Relaxed surfaces of FeNi2 (Immm)

Miller indices refer to the conventional cell with roughly a = 2.5 Å, b = 3.5 Å, c = 7.6 Å. A slab's termination, or an adsorbate's site, needn't be the most stable one. Unless it was free, the lattice is the bulk crystal's, which may come from another functional.

A (013) slab (6 Fe and 12 Ni atoms, net moment 26.2 μB), relaxed in r2SCAN:
18
Lattice="2.5244 0 0 1.2622 6.3895 0 0 0 24.3245" pbc="T T F"
Ni 1.262 0.564 7.074
Fe 2.524 2.711 7.133
Ni 1.262 4.857 7.081
Ni 2.524 1.227 9.083
Ni 1.262 3.365 9.113
Fe 2.524 5.489 9.109
Fe 1.262 1.871 11.14
Ni 2.524 4.006 11.147
Ni 1.262 6.132 11.145
Ni 1.262 0.37 13.179
Ni 2.524 2.496 13.177
Fe 1.262 4.631 13.184
Fe 2.524 1.013 15.215
Ni 1.262 3.137 15.211
Ni 2.524 5.274 15.242
Ni 1.262 1.645 17.244
Fe 2.524 3.791 17.192
Ni 1.262 5.937 17.25

A (110) slab (6 Fe and 12 Ni atoms, net moment 25.9 μB), relaxed in r2SCAN:
18
Lattice="4.2551 0 0 -2.1275 3.7982 0 0 0 24.3008" pbc="T T F"
Fe 0.056 0 7.01
Ni 2.148 1.263 7.134
Ni 0.02 2.535 7.134
Fe 2.794 0 9.088
Ni 0.639 1.254 9.086
Ni 2.766 2.544 9.086
Fe 1.269 0 11.136
Ni 3.395 1.269 11.136
Ni 1.267 2.53 11.136
Fe 4.007 0 13.165
Ni 1.882 1.269 13.165
Ni -0.246 2.53 13.165
Fe 2.483 0 15.213
Ni 0.383 1.254 15.214
Ni 2.511 2.544 15.214
Ni 3.129 1.263 17.166
Ni 1.002 2.535 17.166
Fe 0.966 0 17.291

A (015) slab (16 Fe and 32 Ni atoms, net moment 70.9 μB), relaxed in r2SCAN:
48
Lattice="2.5244 0 0 0 18.7357 0 0 0 25.2505" pbc="T T F"
Fe 0 18.613 7.207
Ni 1.262 16.56 7.567
Ni 0 7.215 7.668
Ni 1.262 5.194 8.003
Ni 0 14.538 8.018
Fe 0 3.142 8.487
Fe 1.262 12.494 8.535
Ni 1.262 1.097 8.853
Ni 0 10.419 8.912
Ni 1.262 8.383 9.345
Ni 0 17.705 9.375
Fe 0 6.261 9.858
Fe 1.262 15.618 9.864
Ni 1.262 4.171 10.309
Ni 0 13.551 10.33
Ni 0 2.092 10.752
Ni 1.262 11.463 10.759
Fe 1.262 0.022 11.226
Fe 0 9.393 11.241
Ni 1.262 7.323 11.697
Ni 0 16.684 11.704
Ni 0 5.241 12.157
Ni 1.262 14.609 12.178
Fe 1.262 3.158 12.615
Fe 0 12.523 12.635
Ni 0 1.072 13.072
Ni 1.262 10.44 13.093
Ni 1.262 17.733 13.546
Ni 0 8.358 13.553
Fe 1.262 6.288 14.01
Fe 0 15.659 14.024
Ni 0 4.218 14.491
Ni 1.262 13.589 14.499
Ni 1.262 2.13 14.92
Ni 0 11.511 14.942
Fe 0 0.063 15.387
Fe 1.262 9.421 15.392
Ni 0 7.298 15.905
Ni 1.262 16.712 15.875
Ni 1.262 5.262 16.339
Ni 0 14.584 16.397
Fe 0 3.187 16.715
Fe 1.262 12.539 16.764
Ni 1.262 1.143 17.233
Ni 0 10.487 17.247
Ni 1.262 8.466 17.582
Ni 0 17.857 17.683
Fe 1.262 15.804 18.043

A (001) slab (8 Fe and 16 Ni atoms, net moment 34.9 μB), relaxed in r2SCAN with the first 10 atoms held:
24
Lattice="2.5244 0 0 0 6.8506 0 0 0 29.3329" pbc="T T F"
Ni 0 0 12.13
Ni 0 3.425 12.13
Fe 1.262 1.713 13.398
Fe 1.262 5.138 13.398
Ni 0 0 14.666
Ni 0 3.425 14.666
Ni 1.262 1.713 15.928
Ni 1.262 5.138 15.928
Fe 0 0 17.196
Fe 0 3.425 17.196
Ni 0 0 7.245
Ni 1.262 1.741 8.342
Ni 1.262 5.11 8.342
Fe 0 0 9.608
Fe 0 3.425 9.592
Ni 1.262 1.724 10.868
Ni 1.262 5.126 10.868
Ni 1.262 1.687 18.468
Ni 1.262 5.163 18.468
Ni 0 3.425 19.703
Ni 0 0 19.807
Fe 1.262 1.734 20.941
Fe 1.262 5.117 20.941
Ni 0 3.425 22.169
